Relaxed point defects in W3TaSc7Ti22N33 (Cm)

Each is one defect in a periodic cell, named by the atoms that it adds and removes. Nearby atoms may have rearranged, and its site needn't be the most stable one. Unless it was free, the lattice is the bulk crystal's, which may come from another functional.

One N vacancy (N32Sc7TaTi22W3), relaxed in r2SCAN:
65
Lattice="0 -9.0897 0 0.566 0 -9.094 7.9274 4.5448 0.0187" pbc="T T T"
N 8.491 -1.495 -9.062
N 8.491 1.495 -9.062
Ti 7.077 -3.045 -8.642
Ti 7.057 0 -8.63
Ti 7.077 3.045 -8.642
N 5.603 -4.545 -8.27
N 5.611 -1.481 -8.213
N 5.611 1.481 -8.213
Ti 4.106 0 -7.852
Sc 4.095 -6.05 -7.84
Sc 4.095 -3.04 -7.84
N 2.585 -7.592 -7.473
N 2.585 -1.497 -7.473
N 2.55 -4.545 -7.43
W 1.095 0 -7.207
Ti 1.115 -6.05 -7.024
Ti 1.115 -3.039 -7.024
N 7.618 -3.022 -6.577
N 7.624 0 -6.582
N 7.618 3.022 -6.577
Ti 6.202 -4.545 -6.209
Ti 6.194 -1.51 -6.19
Ti 6.194 1.51 -6.19
N 4.729 0 -5.837
N 4.727 -6.026 -5.746
N 4.727 -3.063 -5.746
Sc 3.193 -1.521 -5.366
Sc 3.193 1.521 -5.366
Ti 3.193 -4.545 -5.317
N 1.71 -6.041 -4.962
N 1.71 -3.048 -4.962
N 1.667 0 -4.988
Ti 0.286 -4.545 -4.543
Ti 8.189 -3.02 -4.542
Ti 8.189 3.02 -4.542
N 6.76 -4.545 -4.1
N 6.766 -1.551 -4.111
N 6.766 1.551 -4.111
Ti 5.27 -6.007 -3.728
Ti 5.27 -3.083 -3.728
Sc 5.302 0 -3.706
N 3.815 -4.545 -3.279
N 3.768 -1.542 -3.291
N 3.768 1.542 -3.291
Ti 2.346 -6 -2.91
Ti 2.346 -3.09 -2.91
Ti 2.289 0 -2.803
N 0.896 -7.554 -2.534
N 0.859 -4.545 -2.475
N 0.896 -1.535 -2.534
Ta 7.368 -4.545 -1.953
Ti 7.389 -1.547 -2.024
Ti 7.389 1.547 -2.024
N 5.892 -3.033 -1.646
N 5.956 0 -1.602
N 5.892 3.033 -1.646
Ti 4.473 -4.545 -1.259
Sc 4.414 -1.541 -1.223
Sc 4.414 1.541 -1.223
N 2.861 -6.037 -0.851
N 2.861 -3.053 -0.851
N 2.911 0 -0.795
W 1.335 -7.686 -0.401
Ti 1.454 -4.545 -0.445
W 1.335 -1.404 -0.401
